Relaxed structures from a DFT study of interstitial H near the interface of amorphous Al2O3 on amorphous InGaZn4O7

They can include metastable forms and reference structures, such as a clean host or a free molecule. Learned potentials proposed many of the starting structures, and made any amorphous part.

A periodic cell (Al52Ga11HIn11O155Zn44, charge +1), relaxed in r2SCAN:
274
Lattice="11 0 0 0 11 0 0 0 25.5228" pbc="T T T"
Al 3.643 1.356 0.057
O 5.56 3.87 0.199
O 8.576 7.758 0.172
Zn 0.513 1.228 0.3
Zn 3.615 4.301 0.26
Al 10.706 4.547 0.301
Zn 5.094 8.643 0.399
Ga 6.668 0.512 0.521
Zn 2.164 7.024 0.49
Zn 10.509 7.927 0.47
O 7.03 9.742 0.595
In 7.571 5.815 0.696
O 3.202 8.848 0.797
Zn 8.623 2.311 1.445
O 6.007 7.2 1.439
O 2.968 5.614 1.514
O 3.956 1.909 1.706
O 10.412 1.546 1.869
O 6.889 1.363 2.135
O 7.776 3.984 2.091
O 10.881 4.446 2.088
O 0.845 7.607 2.077
In 7.748 8.454 2.137
In 5.735 3.192 2.332
Zn 4.463 6.526 2.421
Zn 1.33 5.676 2.629
O 8.691 6.593 2.562
Zn 2.365 8.926 2.671
O 1.685 10.714 2.944
Zn 10.743 10.887 2.868
O 9.539 9.365 2.966
Ga 3.053 0.971 3.061
Zn 0.344 2.784 3.176
O 4.882 4.878 3.349
Zn 10.482 7.694 3.565
O 3.785 7.921 3.637
In 8.946 4.826 3.667
O 6.943 9.578 3.666
O 2.171 2.452 3.809
O 4.406 10.992 3.815
Zn 6.321 0.609 3.862
O 5.507 2.502 4.407
O 1.947 5.47 4.476
Zn 5.257 8.957 4.468
Ga 8.64 10.008 4.617
O 10.211 3.373 4.702
In 3.422 3.854 4.704
O 10.285 0.155 4.824
O 0.926 8.38 4.849
Zn 5.739 5.759 4.867
O 9.972 6.292 5.042
Zn 2.604 7.305 5.1
O 7.569 5.028 5.298
O 7.671 0.429 5.371
Zn 0.966 10.299 5.38
O 6.355 7.398 5.586
Zn 4.319 0.559 5.69
In 0.383 4.811 5.779
O 8.939 8.622 5.785
Zn 9.443 1.565 5.937
Ga 8.127 6.865 5.937
O 4.662 4.658 6.119
O 2.47 0.258 6.175
In 6.47 3.241 6.2
O 5.04 9.77 6.225
In 10.752 7.919 6.631
O 1.868 3.583 6.664
O 3.287 7.721 6.843
Zn 6.644 10.8 6.928
O 5.419 1.464 7.046
Zn 1.565 1.656 7.044
O 8.229 2.478 7.146
Zn 5.398 8.163 7.274
O 0.604 6.153 7.447
O 0.793 9.522 7.405
Zn 2.916 9.611 7.381
O 10.743 1.485 7.59
O 8.782 6.903 7.741
Zn 4.707 5.114 8.004
O 6.273 4.032 8.226
Zn 2.381 6.792 8.235
O 6.771 9.583 8.417
Zn 9.746 2.868 8.548
Ga 2.008 3.838 8.53
O 5.625 6.751 8.549
Zn 4.27 1.189 8.587
Zn 0.088 10.84 8.636
Zn 7.032 2.346 8.797
O 2.597 2.121 8.896
Zn 7.322 5.617 8.874
O 3.884 10.304 8.931
Zn 10.268 5.718 8.963
O 3.141 5.126 9.146
In 8.371 8.506 9.19
O 8.818 4.466 9.341
O 0.423 3.999 9.414
O 9.556 10.139 9.679
O 5.728 1.382 9.936
O 2.368 7.738 9.85
O 8.599 2.036 10.067
Zn 5.717 10.219 10.072
O 10.446 7.154 10.25
O 1.192 10.964 10.252
O 7.549 7.059 10.436
Zn 5.543 7.272 10.406
In 2.87 9.605 10.69
Ga 8.594 0.366 10.812
In 2.168 1.693 10.981
Ga 8.451 3.672 11.104
Ga 1.092 7.263 11.054
Zn 3.486 5.103 11.227
O 6.627 3.9 11.334
O 4.787 8.835 11.251
O 7.229 10.309 11.31
Ga 5.437 2.469 11.382
Zn 0.436 4.392 11.376
Zn 10.816 9.984 11.412
O 3.734 3.182 11.531
Zn 9.002 6.935 11.745
O 3.506 0.31 11.814
O 9.633 4.932 11.834
O 4.957 6.13 11.947
O 1.72 5.767 12.039
O 1.216 8.807 12.048
O 9.794 0.412 12.191
O 0.746 2.656 12.16
O 9.424 8.634 12.65
Zn 6.491 5.296 12.759
O 8.471 2.632 12.866
Zn 4.753 7.833 12.98
Zn 7.767 9.569 13.01
O 5.657 1.611 13.116
Ga 10.2 1.977 13.129
Al 4.142 0.521 13.415
O 8.02 6.215 13.603
Zn 0.035 8.567 13.69
Zn 9.683 5.263 13.786
O 3.027 7.514 13.87
Zn 4.321 3.259 14.014
Al 2.018 6.058 14.007
Ga 7.128 2.416 14.096
Zn 1.593 2.668 14.138
O 6.361 8.304 14.1
O 2.732 4.415 14.216
O 0.236 6.647 14.221
O 3.218 1.65 14.299
O 6.199 4.063 14.319
O 4.246 9.966 14.325
O 0.226 1.23 14.41
O 10.525 3.702 14.386
O 7.226 10.628 14.586
O 1.258 9.601 14.842
Al 2.88 8.9 14.933
Al 7.593 7.294 14.961
Al 5.81 9.742 15.234
Al 0.386 10.979 15.546
O 7.815 1.885 15.747
O 9.066 7.8 15.832
Al 8.15 0.177 15.95
O 9.727 10.403 15.94
Al 5.908 4.757 16.039
O 4.365 5.68 15.996
O 1.841 5.995 15.99
Al 0.195 6.686 16.046
O 4.595 3.235 16.127
Al 10.754 3.749 16.104
Al 2.979 4.416 16.123
O 6.852 6.352 16.236
O 1.495 3.244 16.251
O 5.331 0.143 16.536
O 10.107 5.396 16.584
O 3.207 8.383 16.582
O 6.398 8.893 16.689
O 7.395 4.132 16.988
Al 9.745 8.947 16.952
O 0.907 0.511 17.061
Al 4.833 1.769 17.065
O 0.34 8.165 17.063
O 9.855 2.843 17.251
Al 3.514 6.481 17.378
Al 1.612 1.979 17.51
Al 7.964 2.506 17.521
Al 8.533 5.372 17.52
O 7.748 0.04 17.707
Al 6.427 7.452 17.786
Al 1.932 8.616 17.808
O 3.288 1.533 17.928
O 3.091 4.697 17.921
Al 6.095 10.239 17.952
O 6.148 2.313 18.186
O 5.021 6.56 18.425
O 7.783 6.601 18.576
O 2.42 7.16 18.618
O 9.482 9.423 18.651
O 2.224 10.004 18.808
O 1.092 2.918 18.917
O 8.795 1.902 19.122
Al 10.197 3.088 19.104
O 9.175 4.583 19.093
O 5.993 8.821 19.068
Al 8.944 0.133 19.217
Al 3.335 0.311 19.207
O 5.091 0.113 19.302
Al 2.477 4.137 19.438
Al 5.72 3.093 19.684
O 6.44 4.676 20.035
Al 10.007 8.498 20.046
O 1.168 5.255 20.108
Al 8.18 5.629 20.144
Al 5.199 5.931 20.062
O 0.733 8.374 20.132
O 10.705 0.232 20.248
O 3.907 3.094 20.162
Al 2.037 6.94 20.329
Al 1.208 10.101 20.394
O 9.364 6.981 20.471
O 7.763 10.793 20.541
Al 5.044 8.638 20.556
O 3.583 5.581 20.654
Al 6.111 0.317 20.813
O 2.486 0.369 20.762
O 10.564 3.059 20.969
O 3.299 8.339 20.959
O 5.944 2.046 21.103
O 5.871 7.157 21.173
Al 0.544 4.423 21.503
Al 10.727 1.424 21.61
O 9.526 9.204 21.625
O 5.312 9.979 21.661
Al 4.377 2.589 21.854
O 8.309 5.586 22.025
O 1.834 6.623 22.179
Al 9.012 7.33 22.173
Al 8.399 10.487 22.219
O 2.086 3.882 22.315
O 1.026 9.957 22.341
Al 2.408 0.231 22.532
O 9.241 1.134 22.503
Al 3.336 5.319 22.468
Al 2.94 8.124 22.729
O 3.969 1.148 22.777
O 4.753 4.071 22.789
O 1.083 1.486 22.856
O 6.85 0.332 23.009
O 10.717 4.954 22.98
O 7.635 7.988 22.999
O 4.233 6.919 23.112
Al 6.002 7.248 23.071
O 10.384 7.567 23.303
O 7.55 3.388 23.407
Al 8.905 4.639 23.354
Al 10.623 9.358 23.378
Al 5.116 10.558 23.402
O 3.297 9.846 23.499
Al 7.923 1.668 23.56
Al 0.738 6.482 23.639
Al 1.628 2.929 23.766
O 8.974 9.978 23.894
Al 6.039 4.223 24.024
O 5.778 8.884 24.122
O 6.524 5.896 24.214
O 1.925 7.897 24.238
O 2.783 5.389 24.289
H 3.374 6.181 24.313
Al 7.719 8.911 24.571
O 3.037 2.763 24.778
O 0.391 3.093 25.046
Al 2.133 9.586 25.025
O 5.069 0.426 25.095
O 9.075 4.74 25.138
O 0.301 9.588 25.102
O 8.046 1.485 25.288
O 0.399 6.108 25.38
O 2.188 0.349 25.471

A periodic cell (Al52Ga11HIn11O155Zn44, charge +1), relaxed in r2SCAN:
274
Lattice="11 0 0 0 11 0 0 0 25.5228" pbc="T T T"
Al 3.597 1.341 0.127
Zn 3.524 4.309 0.116
O 2.148 0.337 0.245
O 5.545 3.923 0.195
Zn 5.102 8.62 0.238
Zn 0.583 1.424 0.313
O 8.771 7.809 0.315
O 6.928 9.62 0.314
Ga 6.642 0.436 0.429
Al 10.648 4.634 0.374
Zn 2.24 7.005 0.399
Zn 10.657 7.927 0.627
In 7.41 5.651 0.735
O 3.221 8.829 0.789
O 5.939 7.206 1.306
O 2.997 5.604 1.43
Zn 8.62 2.159 1.484
O 3.972 1.893 1.754
O 10.432 1.514 1.911
O 6.844 1.215 2.077
O 7.778 3.802 2.116
In 7.723 8.364 2.106
O 10.832 4.504 2.167
O 0.935 7.598 2.177
In 5.725 3.112 2.32
Zn 4.485 6.492 2.388
Zn 1.384 5.668 2.614
O 8.302 6.412 2.555
Zn 2.47 8.912 2.682
Zn 10.768 10.835 2.842
O 9.572 9.278 2.935
Ga 3.05 0.941 3.095
O 1.7 10.638 3.113
Zn 0.331 2.773 3.202
O 4.908 4.847 3.314
O 3.843 7.868 3.646
O 6.97 9.546 3.588
In 8.939 4.759 3.652
Zn 10.613 7.748 3.686
O 2.167 2.433 3.815
O 4.403 10.949 3.827
Zn 6.305 0.566 3.853
O 5.518 2.47 4.4
O 1.993 5.452 4.463
Zn 5.329 8.889 4.469
Ga 8.661 9.98 4.574
O 10.22 3.333 4.743
In 3.45 3.826 4.696
O 10.297 0.112 4.803
Zn 5.795 5.711 4.824
O 9.98 6.265 4.938
O 0.985 8.352 4.974
Zn 2.663 7.275 5.123
O 7.684 0.394 5.322
O 7.606 4.975 5.329
Zn 1.03 10.306 5.314
O 6.391 7.355 5.563
Zn 4.336 0.477 5.718
In 0.404 4.817 5.75
O 8.978 8.587 5.727
Zn 9.466 1.545 5.913
Ga 8.167 6.834 5.901
O 4.691 4.645 6.099
O 2.488 0.231 6.215
In 6.481 3.206 6.2
O 5.148 9.739 6.197
O 1.885 3.582 6.654
In 10.75 7.948 6.714
O 3.325 7.734 6.866
Zn 6.704 10.793 6.927
O 5.435 1.432 7.047
Zn 1.582 1.656 7.036
O 8.221 2.401 7.15
Zn 5.415 8.151 7.269
O 0.621 6.144 7.423
O 0.788 9.537 7.473
Zn 2.842 9.585 7.455
O 10.756 1.497 7.576
O 8.842 6.92 7.712
Zn 4.722 5.097 7.985
O 6.279 4.005 8.224
Zn 2.404 6.771 8.229
O 6.811 9.586 8.432
Zn 9.733 2.859 8.529
Ga 2.017 3.835 8.522
O 5.646 6.734 8.539
Zn 4.276 1.177 8.584
Zn 0.082 10.882 8.659
Zn 7.028 2.314 8.799
O 2.609 2.121 8.894
Zn 7.318 5.596 8.88
Zn 10.28 5.705 8.947
O 3.898 10.291 8.934
O 3.158 5.12 9.135
In 8.403 8.497 9.204
O 8.824 4.461 9.321
O 0.433 4.005 9.406
O 9.561 10.153 9.698
O 2.365 7.753 9.826
O 5.726 1.375 9.946
O 8.604 2.037 10.072
Zn 5.732 10.213 10.074
O 10.439 7.162 10.219
O 1.209 10.984 10.261
O 7.555 7.046 10.425
Zn 5.548 7.269 10.396
In 2.881 9.609 10.704
Ga 8.591 0.371 10.831
In 2.187 1.706 10.988
Ga 1.086 7.274 11.025
Ga 8.454 3.672 11.098
Zn 3.49 5.108 11.231
O 6.633 3.907 11.329
O 4.796 8.829 11.25
O 7.221 10.325 11.335
Ga 5.446 2.471 11.388
Zn 0.44 4.398 11.366
Zn 10.831 10.014 11.415
O 3.744 3.188 11.525
Zn 9.003 6.934 11.741
O 3.517 0.314 11.825
O 9.633 4.941 11.82
O 4.964 6.135 11.942
O 1.717 5.783 12.02
O 1.213 8.811 12.028
O 9.797 0.424 12.205
O 0.754 2.669 12.158
O 9.415 8.636 12.632
Zn 6.497 5.303 12.758
O 8.474 2.644 12.87
Zn 4.76 7.832 12.986
Zn 7.769 9.573 13.024
O 5.668 1.625 13.128
Ga 10.207 1.995 13.136
Al 4.15 0.531 13.427
O 8.024 6.225 13.61
Zn 0.025 8.568 13.665
Zn 9.684 5.271 13.777
O 3.027 7.526 13.862
Zn 4.337 3.271 14.032
Al 2.008 6.078 13.994
Ga 7.137 2.433 14.109
Zn 1.605 2.689 14.131
O 6.36 8.298 14.121
O 2.757 4.447 14.199
O 0.221 6.659 14.2
O 3.228 1.669 14.302
O 6.212 4.085 14.324
O 4.243 9.971 14.33
O 0.244 1.238 14.4
O 10.531 3.713 14.374
O 7.237 10.611 14.607
O 1.245 9.585 14.815
Al 2.874 8.902 14.938
Al 7.612 7.306 14.972
Al 5.804 9.745 15.243
Al 0.385 10.968 15.515
O 7.813 1.888 15.76
O 9.09 7.832 15.834
Al 8.142 0.18 15.976
Al 5.912 4.776 16.049
O 4.389 5.736 16.007
O 1.819 6.013 15.956
Al 0.18 6.717 16.033
O 9.732 10.426 15.959
O 4.611 3.272 16.137
Al 10.759 3.785 16.094
Al 2.98 4.473 16.102
O 1.503 3.265 16.216
O 6.918 6.363 16.281
O 5.349 0.171 16.516
O 10.089 5.423 16.566
O 3.196 8.409 16.595
O 6.338 8.884 16.714
O 0.964 0.457 17.022
O 7.392 4.149 16.982
Al 9.766 8.971 16.973
Al 4.851 1.794 17.073
O 0.356 8.172 17.092
O 9.873 2.853 17.225
Al 1.611 1.961 17.435
Al 3.551 6.508 17.428
Al 7.986 2.546 17.519
Al 8.501 5.423 17.502
O 7.739 10.991 17.723
Al 6.441 7.472 17.83
Al 1.945 8.652 17.844
O 3.283 1.553 17.887
O 3.08 4.75 17.884
Al 6.064 10.245 17.945
O 6.173 2.336 18.196
O 5.066 6.54 18.464
O 7.814 6.653 18.626
O 2.518 7.25 18.696
O 9.497 9.41 18.678
O 1.093 2.863 18.855
O 2.218 10.029 18.875
O 8.797 1.909 19.087
Al 10.212 3.097 19.087
O 9.145 4.574 19.053
O 5.958 8.842 19.108
Al 8.946 0.14 19.235
O 5.049 0.155 19.24
Al 3.287 0.383 19.216
Al 2.432 4.089 19.342
Al 5.742 3.135 19.687
O 1.166 5.238 19.912
O 3.929 3.15 20.039
Al 10.013 8.429 20.045
O 6.471 4.712 20.092
Al 5.207 5.948 20.119
Al 8.221 5.614 20.162
O 0.745 8.405 20.194
O 10.635 0.286 20.267
Al 2.044 6.917 20.379
Al 1.14 10.171 20.422
O 9.465 6.881 20.532
O 7.731 10.844 20.545
Al 5.023 8.686 20.602
Al 6.077 0.386 20.712
O 3.596 5.637 20.691
O 2.405 0.492 20.764
O 10.583 3.136 20.918
O 5.876 2.078 21.108
O 3.344 8.296 21.205
O 5.858 7.206 21.257
Al 0.609 4.548 21.436
Al 10.705 1.525 21.642
O 9.38 9.123 21.574
O 5.235 10.115 21.604
Al 4.202 2.653 21.776
O 2.187 3.665 22.035
O 8.272 5.646 22.114
O 1.598 6.255 22.052
Al 9.017 7.359 22.218
Al 8.42 10.521 22.202
O 0.902 10.134 22.312
Al 3.166 5.187 22.425
O 9.182 1.196 22.467
Al 2.276 0.409 22.552
O 3.928 1.209 22.731
O 4.691 4.039 22.801
O 0.991 1.639 22.98
O 10.727 4.76 23.025
Al 3.387 8.338 22.994
O 6.853 0.273 23.099
Al 6.057 7.21 23.076
O 4.178 6.581 23.165
O 7.627 8.037 23.208
O 10.457 7.529 23.285
Al 5.009 10.743 23.315
O 7.538 3.39 23.431
Al 8.928 4.618 23.376
Al 10.753 9.311 23.398
Al 7.897 1.668 23.565
O 3.115 10.093 23.58
Al 0.831 6.358 23.666
Al 1.591 3.254 23.794
O 5.116 8.704 23.77
O 9.162 10.032 23.857
Al 6.002 4.194 23.981
O 2.293 5.04 24.105
H 4.067 6.378 24.103
O 2.1 7.831 24.134
O 6.45 5.881 24.222
Al 8.109 8.916 24.665
O 2.972 2.686 24.795
O 5.005 0.414 25.08
O 0.388 9.469 25.111
Al 2.147 9.655 25.104
O 0.373 3.2 25.171
O 9.032 4.813 25.163
O 8.049 1.427 25.285
O 0.393 6.176 25.445

A periodic cell (Al52Ga11HIn11O155Zn44, charge +1), relaxed in HSE06:
274
Lattice="11 0 0 0 11 0 0 0 25.5228" pbc="T T T"
O 2.183 0.338 0.019
Al 3.632 1.357 0.048
Zn 3.547 4.369 0.069
Zn 0.566 1.351 0.239
O 5.515 3.918 0.154
O 8.562 7.759 0.156
Al 10.685 4.574 0.327
Zn 10.505 7.906 0.43
Zn 5.132 8.697 0.421
Ga 6.662 0.516 0.506
Zn 2.151 7.046 0.49
O 7.018 9.742 0.566
In 7.568 5.82 0.678
O 3.234 8.862 0.808
Zn 8.626 2.294 1.437
O 2.992 5.62 1.414
O 6.019 7.205 1.416
O 3.968 1.899 1.693
O 10.434 1.555 1.845
O 6.877 1.372 2.109
O 7.774 3.985 2.062
O 10.882 4.462 2.103
O 0.889 7.604 2.095
In 7.766 8.447 2.112
In 5.726 3.208 2.278
Zn 4.464 6.526 2.38
O 8.665 6.577 2.526
Zn 1.368 5.669 2.599
Zn 2.393 8.935 2.676
Zn 10.752 10.894 2.833
O 9.553 9.358 2.933
Ga 3.062 0.978 3.049
O 1.696 10.709 3.002
Zn 0.34 2.788 3.176
O 4.874 4.883 3.311
In 8.945 4.83 3.646
Zn 10.511 7.71 3.561
O 3.808 7.909 3.632
O 6.962 9.58 3.62
O 4.41 0.025 3.831
O 2.189 2.464 3.794
Zn 6.312 0.649 3.862
O 5.553 2.551 4.367
O 1.972 5.46 4.456
Zn 5.308 8.931 4.455
Ga 8.638 10.004 4.583
O 10.212 3.395 4.69
In 3.45 3.856 4.657
O 10.269 0.15 4.796
Zn 5.756 5.721 4.844
O 0.932 8.373 4.87
O 9.987 6.288 5.006
Zn 2.617 7.311 5.095
O 7.587 5.03 5.284
Zn 0.951 10.298 5.35
O 7.669 0.413 5.354
O 6.344 7.374 5.565
Zn 4.263 0.474 5.72
In 0.398 4.819 5.746
O 8.939 8.602 5.732
Zn 9.419 1.538 5.944
Ga 8.117 6.862 5.909
O 4.654 4.642 6.096
O 2.42 0.231 6.221
In 6.452 3.219 6.196
O 5.084 9.745 6.2
In 10.731 7.903 6.608
O 1.827 3.587 6.682
O 3.254 7.732 6.861
Zn 6.63 10.808 6.918
O 5.376 1.457 7.02
Zn 1.538 1.668 7.056
O 8.193 2.451 7.148
Zn 5.343 8.146 7.253
O 0.575 6.147 7.428
O 0.723 9.496 7.425
Zn 2.797 9.591 7.452
O 10.714 1.471 7.597
O 8.766 6.926 7.718
Zn 4.7 5.118 7.985
O 6.267 4.039 8.2
Zn 2.343 6.782 8.245
O 6.769 9.631 8.443
Ga 1.986 3.838 8.54
O 5.621 6.755 8.542
Zn 4.251 1.182 8.583
Zn 9.717 2.855 8.555
Zn 0.048 10.83 8.651
Zn 7.011 2.367 8.814
O 2.576 2.125 8.908
Zn 7.322 5.622 8.852
O 3.851 10.3 8.932
Zn 10.267 5.712 8.975
O 3.132 5.123 9.129
In 8.338 8.513 9.149
O 8.804 4.464 9.346
O 0.413 4.006 9.433
O 9.52 10.121 9.7
O 5.702 1.397 9.937
O 2.356 7.748 9.854
O 8.579 2.037 10.085
Zn 5.714 10.235 10.096
O 10.468 7.123 10.277
O 1.186 10.957 10.252
O 7.556 7.082 10.416
Zn 5.545 7.271 10.405
In 2.863 9.607 10.699
Ga 8.582 0.365 10.83
In 2.158 1.682 10.984
Ga 8.441 3.671 11.115
Ga 1.107 7.258 11.073
Zn 3.489 5.093 11.239
O 4.776 8.835 11.246
Ga 5.421 2.46 11.399
O 6.623 3.88 11.363
Zn 0.423 4.39 11.399
Zn 10.802 9.964 11.403
O 7.196 10.369 11.368
O 3.722 3.171 11.521
Zn 9.001 6.949 11.733
O 3.49 0.308 11.827
O 9.614 4.926 11.849
O 4.962 6.132 11.947
O 1.724 5.763 12.056
O 1.213 8.807 12.054
O 9.806 0.413 12.18
O 0.744 2.644 12.163
O 9.418 8.638 12.663
Zn 6.486 5.288 12.78
O 8.479 2.626 12.898
Zn 4.743 7.838 12.98
Zn 7.758 9.571 13.031
O 5.644 1.618 13.137
Ga 10.204 1.961 13.128
Al 4.126 0.527 13.425
O 8.01 6.225 13.623
Zn 0.036 8.57 13.699
Zn 9.678 5.278 13.8
O 3.02 7.525 13.882
Al 2.024 6.063 14.029
Ga 7.128 2.408 14.114
Zn 1.58 2.683 14.149
Zn 4.32 3.247 14.06
O 6.343 8.306 14.117
O 2.742 4.424 14.238
O 0.245 6.661 14.248
O 3.201 1.655 14.3
O 6.2 4.053 14.339
O 4.235 9.979 14.34
O 0.201 1.249 14.44
O 10.56 3.736 14.395
O 7.217 10.612 14.623
O 1.249 9.623 14.85
Al 2.865 8.914 14.94
Al 7.574 7.301 14.978
Al 5.791 9.739 15.255
Al 0.379 10.996 15.568
O 7.803 1.867 15.773
O 9.025 7.83 15.861
Al 8.13 0.16 15.986
O 4.369 5.676 16.011
O 1.853 5.998 16.004
O 9.725 10.421 15.978
Al 10.774 3.775 16.108
Al 2.984 4.418 16.142
Al 5.909 4.754 16.052
Al 0.219 6.692 16.065
O 4.604 3.234 16.158
O 1.505 3.252 16.268
O 6.849 6.349 16.253
O 5.327 0.146 16.565
O 10.111 5.419 16.593
O 3.195 8.396 16.581
O 6.332 8.874 16.712
O 7.403 4.141 16.98
Al 9.742 8.955 16.969
O 0.923 0.525 17.073
Al 4.855 1.773 17.101
O 0.338 8.178 17.064
O 9.859 2.874 17.241
Al 3.511 6.479 17.381
Al 1.631 1.988 17.523
Al 7.979 2.529 17.509
Al 8.531 5.383 17.517
O 7.728 10.973 17.731
Al 6.415 7.441 17.801
Al 1.932 8.633 17.811
O 3.084 4.706 17.933
O 3.304 1.541 17.951
Al 6.071 10.218 17.974
O 6.184 2.323 18.202
O 5.015 6.55 18.443
O 7.779 6.598 18.585
O 2.426 7.174 18.603
O 9.498 9.43 18.674
O 2.253 10.02 18.81
O 1.098 2.918 18.928
O 8.816 1.864 19.074
Al 10.196 3.072 19.078
O 9.164 4.571 19.088
O 5.983 8.804 19.099
Al 8.915 0.108 19.213
Al 3.353 0.327 19.23
O 5.106 0.116 19.332
Al 2.489 4.142 19.459
Al 5.76 3.103 19.698
O 3.964 3.124 20.121
O 6.448 4.702 20.065
O 1.134 5.275 20.054
Al 8.19 5.628 20.141
Al 5.177 5.928 20.079
O 0.741 8.383 20.077
Al 10.021 8.513 20.068
O 10.742 0.205 20.322
Al 2.016 6.927 20.291
Al 1.241 10.098 20.376
O 9.338 7.01 20.476
O 3.55 5.603 20.649
Al 5.018 8.655 20.572
O 7.782 10.778 20.572
O 2.487 0.376 20.78
Al 6.128 0.328 20.855
O 10.51 3.031 20.924
O 3.283 8.368 20.941
O 5.955 2.064 21.122
O 5.783 7.157 21.234
Al 0.525 4.372 21.406
Al 10.74 1.439 21.638
O 9.603 9.2 21.675
O 5.309 9.983 21.672
Al 4.344 2.627 21.832
O 2.12 3.758 22.032
O 8.362 5.562 22.028
O 1.787 6.683 22.116
Al 9.055 7.285 22.198
Al 8.444 10.483 22.241
O 1.177 9.758 22.341
Al 3.207 5.295 22.439
O 9.245 1.14 22.523
Al 2.424 0.315 22.556
Al 2.627 8.332 22.612
O 4.008 1.165 22.75
O 4.697 4.107 22.794
O 1.078 1.513 22.894
O 6.865 0.31 23.007
O 10.767 4.817 22.954
O 7.666 7.988 22.975
Al 6.031 7.271 23.061
O 4.163 6.879 23.155
Al 8.946 4.588 23.34
O 10.446 7.465 23.3
O 7.54 3.391 23.397
Al 10.647 9.264 23.369
Al 5.105 10.563 23.397
Al 7.908 1.669 23.549
O 3.291 9.905 23.527
Al 1.646 3.235 23.75
Al 0.838 6.334 23.673
O 9.012 9.949 23.905
Al 6.027 4.243 23.991
O 2.299 5.101 24.051
H 3.862 6.876 24.069
O 5.768 8.848 24.098
O 6.489 5.919 24.186
O 2.014 7.847 24.251
Al 7.727 8.908 24.556
O 3.019 2.729 24.739
Al 2.162 9.594 25.05
O 5.062 0.419 25.087
O 0.389 3.155 25.059
O 9.068 4.752 25.117
O 0.343 9.515 25.059
O 8.03 1.488 25.271
O 0.352 6.142 25.424
